Relaxed structures: amorphous Ge34P11Te35Se20

A learned potential made each cell by melting and quenching, and DFT then relaxed it at 0 K.

A cell of the glass, with its volume free (Ge33P10Se20Te34), relaxed in r2SCAN+rVV10:
97
Lattice="14.2837 0 0 0 14.2837 0 0 0 14.2837" pbc="T T T"
Ge 10.731 1.097 0.248
Ge 13.597 10.471 0.421
Se 2.632 14.013 0.589
Te 7.655 13.858 0.769
Ge 1.901 7.967 1.015
Se 14.239 6.589 1.407
Ge 5.688 7.43 1.387
Se 1.42 10.237 1.51
P 4.805 10.976 1.466
Se 11.748 9.898 1.836
Se 13.644 13.672 1.753
Te 4.962 2.388 2.161
Te 8.631 4.758 2.522
Ge 6.299 12.5 2.547
Se 10.341 1.284 2.563
Se 3.597 7.377 2.596
Ge 11.295 13.207 2.606
Te 7.634 7.226 3.16
Ge 0.27 2.446 3.261
Te 8.257 11.011 3.507
Ge 6.719 3.411 3.708
Se 1.676 0.58 3.951
P 11.66 7.424 4.33
Ge 4.96 13.88 4.257
P 13.422 8.8 4.392
Ge 3.592 2.024 4.494
Te 1.858 4.373 4.456
Te 3.144 11.821 4.591
Ge 11.963 13.757 5.03
P 10.453 9.026 5.129
Se 5.707 4.953 5.244
Te 12.651 2.107 5.297
Se 7.56 1.884 5.387
P 12.234 10.261 5.614
P 0.246 7.549 5.878
Ge 8.399 11.991 5.912
Se 5.528 9.21 6.086
Te 14.133 12.784 6.315
Se 6.3 13.203 6.39
Ge 4.698 11.361 6.527
Se 10.061 13.63 6.559
Te 12.487 6.274 6.759
Ge 6.308 3.313 6.855
Ge 0.422 1.398 6.991
Ge 2.607 4.31 6.985
Se 3.757 6.417 7.203
P 0.738 9.179 7.237
Te 8.246 6.682 7.329
Ge 10.557 8.165 7.484
P 12.885 9.716 7.71
Te 4.112 2.283 7.849
Ge 7.054 8.849 7.841
Te 10.325 3.829 7.851
Se 8.605 10.688 7.985
P 12.795 11.828 8.327
Te 0.452 4.084 8.395
Te 3.224 11.746 8.593
Te 12.712 0.749 8.798
Ge 7.91 3.608 8.801
Te 7.692 1.051 9.372
Ge 3.359 7.148 9.431
Te 0.954 8.183 9.554
Ge 11.413 2.669 9.908
Se 14.191 11.806 10.098
Te 5.687 8.446 10.242
Te 10.967 7.722 10.37
Ge 4.686 10.992 10.595
Te 3.705 4.725 10.681
Te 1.857 0.792 10.807
Ge 9.667 1.273 11.005
Ge 1.17 3.477 10.996
Te 7.601 5.007 11.07
Te 8.87 9.349 11.105
Te 6.965 12.152 11.155
Ge 13.538 13.991 11.231
Te 10.407 13.061 11.326
Ge 10.106 5.66 11.803
Se 13.673 5.715 11.799
Ge 11.984 3.994 11.922
Te 5.331 1.735 12.331
Se 2.989 11.142 12.267
Se 13.579 9.167 12.72
Se 2.628 7.57 13.059
Ge 6.007 13.624 13.104
Ge 2.909 1.375 13.158
Te 8.882 2.412 13.24
Ge 3.607 5.408 13.242
Ge 12.991 7.079 13.681
Te 12.878 2.472 13.884
Ge 11.038 12.891 13.933
Ge 4.108 12.367 13.995
P 13.417 12.698 14.005
Te 1.921 3.6 14.231
Te 6.023 5.313 14.206
Te 10.426 6.733 14.211
Te 10.154 10.397 14.159
Te 6.201 9.56 14.256

A cell of the glass, with its volume free (Ge35P12Se20Te36), relaxed in r2SCAN+rVV10:
103
Lattice="14.5806 0 0 0 14.5806 0 0 0 14.5806" pbc="T T T"
Ge 6.434 0.204 0.174
Se 1.587 12.029 0.236
Ge 14.378 1.117 0.313
Ge 5.893 7.393 0.693
Ge 12.614 11.923 0.793
Se 10.609 10.497 0.927
Te 8.345 13.109 0.895
Ge 6.707 11.051 1.068
Te 10.809 0.814 1.207
Te 11.801 6.575 1.48
P 7.099 4.4 1.567
Se 3.103 4.135 1.737
P 3.896 7.985 1.781
Se 14.206 2.979 1.874
Ge 13.103 14.154 1.872
Se 4.63 11.681 2.038
P 7.455 6.481 2.17
Te 14.098 10.261 2.312
Te 5.145 0.745 2.396
Ge 11.813 9.031 2.423
Ge 5.273 3.329 2.671
Se 7.963 9.861 2.749
Te 8.962 3.534 2.916
Ge 3.052 6.141 3.031
Ge 1.614 2.382 3.144
Se 0.815 6.806 3.41
Ge 4.433 9.748 3.372
Ge 10.421 0.263 3.734
Se 11.217 12.577 3.965
Te 0.667 13.859 4.235
Ge 6.624 7.021 4.349
Ge 10.674 6.002 4.368
P 6.513 9.381 4.439
Te 10.513 8.677 4.631
Te 8.059 0.188 4.925
Te 2.335 10.104 4.902
Ge 4.484 5.911 5.047
Te 11.927 1.902 5.095
P 2.675 12.597 5.223
Te 5.153 3.377 5.369
Se 1.303 3.469 5.351
Ge 8.005 3.278 5.541
Ge 13.02 13.008 5.476
Ge 0.68 5.734 5.558
Te 13.755 10.508 5.766
Te 8.339 6.105 6.084
P 12.908 6.326 6.064
P 5.401 12.104 6.779
Te 2.806 6.837 6.908
Ge 11.821 0.086 7.013
Se 9.122 10.904 6.985
Se 12.207 4.553 7.221
Ge 9.278 0.15 7.314
P 2.002 12.611 7.304
Se 5.824 8.556 7.41
Te 2.678 0.516 7.47
P 5.992 14.162 7.521
Ge 6.918 10.652 7.813
Ge 12.624 7.769 8.027
P 3.854 11.859 8.35
Te 9.207 2.575 8.374
Te 12.924 10.354 8.448
Te 5.737 4.54 8.597
Se 10.281 7.445 8.592
P 7.748 13.708 8.801
Te 0.621 2.821 9.02
P 4.356 14.028 9.009
Ge 10.076 10.352 9.223
Ge 3.261 5.384 9.293
Te 12.931 0.516 9.363
Ge 13.366 4.641 9.382
Se 14.216 6.881 9.528
Ge 6.639 7.782 9.668
Te 5.124 2.136 9.889
Te 10.797 13.165 9.974
Ge 7.693 1.168 10.069
Te 7.239 10.356 10.385
Te 4.005 7.883 10.465
Ge 10.393 6.565 10.846
Te 11.657 4.338 11.309
Se 1.653 13.122 11.37
Te 7.95 5.886 11.52
Ge 1.461 2.272 11.62
Se 0.756 9.246 11.968
Te 1.423 5.169 12.079
Ge 9.179 1.316 12.173
Te 11.069 8.604 12.324
Te 13.558 1.812 12.492
Te 9.506 13.212 12.513
Ge 0.515 11.507 12.733
Ge 3.405 6.79 12.802
Se 12.8 11.868 12.93
Te 5.163 13.374 12.929
Ge 2.671 13.685 13.479
Ge 13.561 8.504 13.707
Te 6.557 9.332 13.679
Se 7.469 2.071 13.822
Te 9.393 4.996 13.781
Se 5.215 5.612 13.815
Te 14.119 5.894 14.107
Te 2.467 8.705 14.371
Se 2.234 1.155 14.567
Ge 9.704 7.568 14.551

A cell of the glass, with its volume free (Ge33P10Se20Te34), relaxed in r2SCAN+rVV10:
97
Lattice="14.3156 0 0 0 14.3156 0 0 0 14.3156" pbc="T T T"
P 1.558 3.432 0.209
Se 12.504 4.251 0.153
Te 13.465 13.368 0.338
Te 11.164 8.023 0.407
Te 5.079 11.874 0.593
P 0.169 5.041 0.79
Te 0.908 11.272 0.955
Ge 5.786 1.24 1.083
Te 3.194 0.461 1.531
Ge 3.888 5.79 1.63
Te 5.499 7.899 1.687
Te 9.048 2.201 1.806
Te 13.464 8.157 1.936
Te 9.466 6.083 2.039
Ge 3.736 10.077 2.123
P 2.392 2.725 2.164
Te 8.043 10.214 2.154
Te 5.324 3.704 2.579
Ge 14.134 5.472 3.103
Ge 7.918 4.162 3.212
Te 0.135 2.372 3.262
Se 2.267 6.134 3.359
Ge 8.981 8.161 3.547
Te 10.906 13.024 3.548
Ge 8.947 0.351 3.614
Se 6.684 13.825 3.719
Ge 6.841 11.485 4.098
Se 4.593 10.777 4.358
Te 11.197 9.202 4.463
Te 1.333 9.407 4.525
Se 11.654 2.483 5.068
Te 2.089 13.574 5.16
Te 14.289 11.698 5.338
Ge 12.288 0.085 5.448
Te 7.319 7.381 5.449
Ge 9.491 1.724 5.569
Ge 1.318 1.929 5.563
Te 3.849 2.593 5.702
Te 7.863 3.691 5.855
P 0.403 5.93 6.104
Ge 9.902 9.739 6.622
Te 7.774 11.338 6.598
Te 12.332 6.249 6.655
Ge 1.537 7.928 6.72
Se 3.757 7.141 6.885
Ge 5.792 9.341 7.003
Se 10.212 14.187 7.064
P 14.265 2.843 7.321
P 1.027 4.702 7.791
Te 9.162 7.498 7.835
Ge 2.659 13.53 7.773
Se 11.395 11.041 7.925
Ge 4.02 1.307 8.007
Te 3.531 11.07 7.959
Ge 3.49 4.988 8.303
Te 6.388 0.521 8.672
Te 0.443 9.217 8.677
Se 0.464 13.752 8.72
Ge 13.16 7.194 8.941
Ge 0.762 1.75 9.226
Ge 10.703 0.724 9.322
Te 9.923 3.199 9.338
Te 6.481 4.95 9.399
P 6.278 8.701 9.399
Ge 7.43 2.632 9.848
P 0.177 5.321 9.758
Se 2.988 2.365 9.87
Ge 10.278 10.509 9.968
Ge 4.679 10.265 10.229
Te 10.929 7.876 10.29
Se 8.95 13.715 10.306
Te 2.39 6.152 10.51
Ge 7.781 10.149 10.486
Se 13.715 2.379 11.013
Ge 12.461 0.307 11.129
Se 6.194 11.873 11.11
Ge 7.672 6.116 11.587
Se 13.312 10.868 11.623
P 11.277 11.893 11.566
Te 2.392 13.582 11.884
Te 2.934 9.467 12.124
P 7.452 2.255 12.22
Ge 14.147 13.064 12.152
Se 5.422 6.579 12.407
Se 13.819 7.154 12.359
Ge 9.041 0.452 12.476
Te 8.623 9.137 12.792
Se 11.192 1.366 12.885
Se 5.427 1.649 12.862
Ge 11.718 5.986 12.877
Se 8.318 4.082 13.075
Ge 5.674 8.826 13.336
Ge 2.874 11.7 13.567
Se 3.256 4.786 13.828
Ge 10.379 11.186 13.769
Ge 0.959 7.202 14.29
Te 8.464 13.086 14.257

A cell of the glass, with its volume free (Ge35P12Se20Te36), relaxed in r2SCAN+rVV10:
103
Lattice="14.6636 0 0 0 14.6636 0 0 0 14.6636" pbc="T T T"
Se 11.046 3.517 0.179
Te 11.568 8.317 0.196
Se 5.203 10.943 0.167
Ge 5.963 1.941 0.275
Te 1.116 7.792 0.372
Se 1.839 3.985 0.465
Te 3.435 0.533 0.924
Ge 5.476 5.466 1.092
Se 7.835 5.2 1.193
Ge 11.624 11.789 1.38
Se 4.683 7.669 1.544
Ge 13.571 7.979 1.773
Ge 9.342 8.466 1.817
Ge 1.453 2.078 1.901
Se 11.18 14.257 1.929
Ge 1.361 5.741 1.978
Te 1.554 10.917 2.034
Se 7.439 1.456 2.204
P 13.741 1.95 2.219
Se 9.401 10.986 2.232
P 13.427 14.409 2.349
Ge 6.468 12.593 2.477
P 4.441 4.205 2.837
Ge 7.721 3.641 3.026
Te 13.644 5.659 2.987
Ge 4.238 13.846 3.113
Ge 14.334 9.697 3.433
Se 3.103 5.859 3.673
Te 5.874 10.232 3.737
Te 1.903 12.949 3.945
Se 1.69 2.516 4.234
Te 10.806 7.825 4.172
P 14.117 2.058 4.438
Te 9.917 3.758 4.408
P 5.953 4.256 4.448
Te 12.693 11.471 4.378
Te 8.181 13.534 4.427
Te 6.684 6.672 4.618
P 13.753 14.494 4.593
Ge 10.21 10.422 4.813
Se 4.417 0.774 4.93
Te 1.396 8.802 5.183
Ge 9.132 6.068 5.306
Te 11.494 0.304 5.647
Ge 7.667 11.028 5.6
Ge 3.932 10.827 5.677
Ge 6.295 14.428 5.976
Ge 12.553 5.337 6.402
Te 0.621 5.064 6.605
Te 4.495 8.359 6.802
Ge 0.328 7.566 7.314
Te 5.821 12.224 7.339
Te 7.357 1.685 7.358
Te 3.68 3.997 7.446
Te 0.794 0.952 7.487
Ge 12.838 1.482 7.569
Se 12.652 7.518 7.635
Te 8.057 8.711 7.681
Te 9.243 6.174 7.916
Te 10.604 10.063 7.888
Te 13.413 11.81 8.029
Te 11.764 3.674 8.445
Ge 5.055 2.162 8.562
Te 3.719 14.521 8.61
Se 2.655 11.315 8.797
Te 9.469 12.506 8.875
Ge 1.373 3.849 8.98
Ge 3.283 8.978 9.028
P 1.143 8.154 9.456
P 12.705 0.47 9.712
Ge 11.864 12.927 9.788
Te 5.557 6.117 9.983
Ge 0.607 11.914 9.954
Ge 0.483 14.662 10.006
Ge 8.042 2.919 10.231
Ge 5.351 8.721 10.415
Te 1.289 6.043 10.659
Se 5.644 2.681 10.792
Te 6.48 11.537 11.027
Te 8.729 0.373 11.133
P 11.705 1.862 11.072
Ge 3.9 14.61 11.272
Te 1.951 1.692 11.679
Se 12.195 5.315 11.794
Ge 6.342 14.048 11.831
P 13.216 3.337 11.859
Te 14.238 10.303 11.872
Ge 12.456 12.169 12.1
Ge 6.649 5.747 12.296
Se 3.733 8.811 12.401
Se 2.715 12.784 12.386
Se 8.257 3.958 12.542
Ge 4.427 11.183 12.573
P 12.018 0.739 13.002
Se 13.743 13.966 13.07
Te 7.736 7.966 13.228
Ge 10.342 5.394 13.413
Te 10.217 12.002 13.449
Se 4.703 5.122 13.532
Ge 9.78 0.013 13.923
P 12.885 2.552 13.954
Ge 5.419 8.656 14.224
Te 6.575 14.032 14.398

A cell of the glass, with its volume free (Ge33P10Se20Te34), relaxed in r2SCAN+rVV10:
97
Lattice="14.3745 0 0 0 14.3745 0 0 0 14.3745" pbc="T T T"
Ge 5.867 11.562 0.031
Te 4.673 1.975 0.127
P 13.979 4.313 0.117
Ge 8.333 4.605 0.18
Ge 9.429 11.805 0.375
Ge 2.038 6.97 0.529
Se 10.203 5.925 0.751
Te 6.201 5.968 0.804
Te 0.151 13.5 0.949
Te 3.837 13.117 1.267
Ge 12.065 13.433 1.375
Se 7.577 12.687 1.539
Te 8.756 2.334 1.552
Ge 11.357 2.549 1.903
Se 4.875 9.426 1.948
Se 11.17 11.273 1.886
P 5.697 2.148 2.395
Ge 2.03 6.065 2.878
Se 1.229 10.095 2.869
Ge 3.384 11.071 2.902
Te 2.174 3.48 2.954
Se 11.469 0.501 3.142
Te 8.76 8.799 3.186
Ge 5.59 14.231 3.245
P 4.646 3.831 3.372
Te 11.48 8.344 3.495
Ge 0.715 12.484 3.455
Te 12.358 4.269 3.592
Se 0.082 6.934 3.864
Te 8.12 4.704 4.225
Te 4.106 7.034 4.193
Ge 8.122 11.124 4.561
Se 13.044 12.315 4.825
Te 3.468 0.025 4.996
P 3.071 11.93 5.126
Ge 12.182 10.188 5.335
Se 7.213 0.902 5.425
Se 6.298 9.642 5.387
P 4.528 3.217 5.518
Ge 7.364 6.944 5.63
Ge 1.534 8.026 5.707
Ge 12.31 2.782 5.794
Ge 11.975 6.65 5.767
Ge 6.873 3.231 5.918
Se 10.467 1.242 6.007
Se 0.073 1.7 6
Ge 4.081 5.423 6.303
Ge 4.797 11.085 6.526
Te 10.111 11.129 6.692
Ge 5.361 0.296 6.887
Te 13.445 8.666 7.032
Te 1.738 5.744 7.317
Te 9.628 6.86 7.258
Se 5.92 6.107 7.65
Se 6.249 12.595 7.657
Te 12.413 4.281 7.967
Ge 1.113 11.377 8.004
Te 3.289 9.574 8.092
Ge 14.044 2.226 8.278
Te 8.038 3.642 8.251
Te 9.615 1.362 8.394
Ge 9.634 9.183 8.438
Se 4.804 1.795 8.529
Se 2.788 13.143 8.605
Te 7.172 9.49 9.336
Te 13.3 0.07 9.604
Te 2.054 2.703 9.637
Ge 1.492 0.094 10.034
Te 11.561 8.777 10.136
Se 9.946 12.36 10.374
Ge 4.569 10.777 10.633
Te 0.165 10.954 10.558
P 14.329 5.392 11.025
Te 9.504 6.108 11.049
Te 2.298 6.317 11.14
Ge 7.975 11.3 11.1
Te 5.755 4.284 11.168
P 0.252 3.279 11.492
Se 9.317 2.144 11.762
Ge 2.401 11.455 11.8
Te 6.086 12.958 11.844
Ge 11.286 10.815 11.867
Ge 8.208 4.174 12.126
Te 5.116 8.665 12.29
Te 2.38 14.042 12.387
P 13.291 5.824 12.968
Ge 10.932 7.072 13.057
Te 8.843 9.793 13.164
P 1.301 3.372 13.441
P 2.613 5.213 13.371
Te 10.695 13.794 13.483
Ge 8.251 0.779 13.558
Ge 4.886 4.416 13.584
Te 14.189 7.949 13.862
Se 1.905 10.592 14.007
Se 12.516 2.612 14.137
Ge 3.537 8.895 14.322

A cell of the glass, with its volume free (Ge35P12Se20Te36), relaxed in r2SCAN+rVV10:
103
Lattice="14.6099 0 0 0 14.6099 0 0 0 14.6099" pbc="T T T"
P 2.443 9.105 0.048
Te 5.649 11.876 0.147
Ge 9.03 0.116 0.372
Te 1.675 13.215 0.444
P 11.783 5.223 0.468
Te 5.908 7.523 0.461
Te 12.112 13.268 0.793
Te 4.113 4.255 1.261
P 0.505 2.333 1.372
Se 14.162 7.979 1.411
Se 9.837 2.165 1.514
P 3.439 7.868 1.546
P 14.557 4.477 1.729
Ge 11.666 8.052 1.655
Ge 14.364 13.523 2.153
P 4.092 0.568 2.405
Ge 2.632 2.443 2.423
P 12.373 4.328 2.422
Te 8.546 13.073 2.938
Te 3.78 9.771 3.042
Te 7.379 5.033 3.134
Ge 3.113 5.995 3.122
Ge 6.286 8.817 3.152
Te 13.962 1.223 3.288
Se 9.146 9.289 3.279
Ge 11.186 12.92 3.495
Se 5.789 1.484 3.61
Te 11.616 10.118 3.702
Te 11.683 6.288 3.761
Se 14.49 11.745 3.829
Se 2.922 13.824 3.806
P 5.534 6.554 3.88
Ge 8.337 11.111 4.633
P 8.91 2.159 4.878
Te 2.431 3.238 4.913
Te 0.844 8.47 5.149
Ge 6.064 14.099 5.09
Se 6.124 10.578 5.264
P 8.427 4.288 5.41
Se 11.12 2.198 5.506
Ge 2.389 0.738 5.597
Ge 10.222 13.574 6.001
Ge 5.979 6.586 6.199
Te 8.442 7.5 6.191
Ge 0.408 12.274 6.161
Te 14.212 4.63 6.647
Te 8.003 0.644 6.7
Se 9.509 11.308 6.706
Ge 1.732 6.445 6.848
Te 0.209 0.135 6.931
Te 6.386 4.064 6.853
Te 2.712 11.17 6.874
Se 4.348 0.549 6.995
Ge 13.947 8.992 7.143
Se 11.819 7.996 7.43
Se 13.284 11.249 7.455
Te 4.538 8.144 7.629
Ge 6.944 9.855 7.576
P 11.75 13.935 7.869
Te 11.323 1.806 8.038
Ge 12.558 5.855 8.171
Ge 4.049 13.069 8.178
Ge 8.747 6.789 8.689
Te 6.468 12.48 8.697
Te 10.37 4.814 9.095
Te 0.999 8.09 9.055
Se 10.367 13.032 9.406
Se 4.212 2.796 9.587
Ge 3.145 5.188 9.932
Ge 0.906 12.339 9.896
Te 9.16 9.006 9.979
Te 6.796 5.775 10.07
Ge 13.874 6.413 10.178
Ge 2.129 1.411 10.386
Se 3.128 13.658 10.36
Te 8.292 0.936 10.778
Te 0.68 4.33 10.88
Te 5.001 9.342 11.314
Ge 7.273 8 11.478
Ge 11.484 13.37 11.511
Te 14.024 14.159 11.545
Se 1.355 10.789 11.789
Ge 4.935 2.962 11.884
Te 12.309 7.298 12.088
Te 11.372 10.917 12.209
Se 4.307 5.247 12.293
Ge 6.315 13.747 12.319
Ge 7.256 2.443 12.613
Se 11.633 2.373 12.599
Ge 10.146 0.506 12.673
Te 1.881 7.395 12.885
Te 3.055 1.594 13.041
Te 7.992 11.873 13.231
Se 8.345 4.422 13.311
Ge 0.041 12.104 13.279
Ge 2.256 4.477 13.63
Te 8.463 8.017 13.751
Ge 14.142 6.936 13.929
Ge 4.688 9.592 13.858
Ge 10.371 3.494 14.275
P 13.785 4.642 14.263
Se 6.677 0.897 14.352
Ge 12.786 10.833 14.471
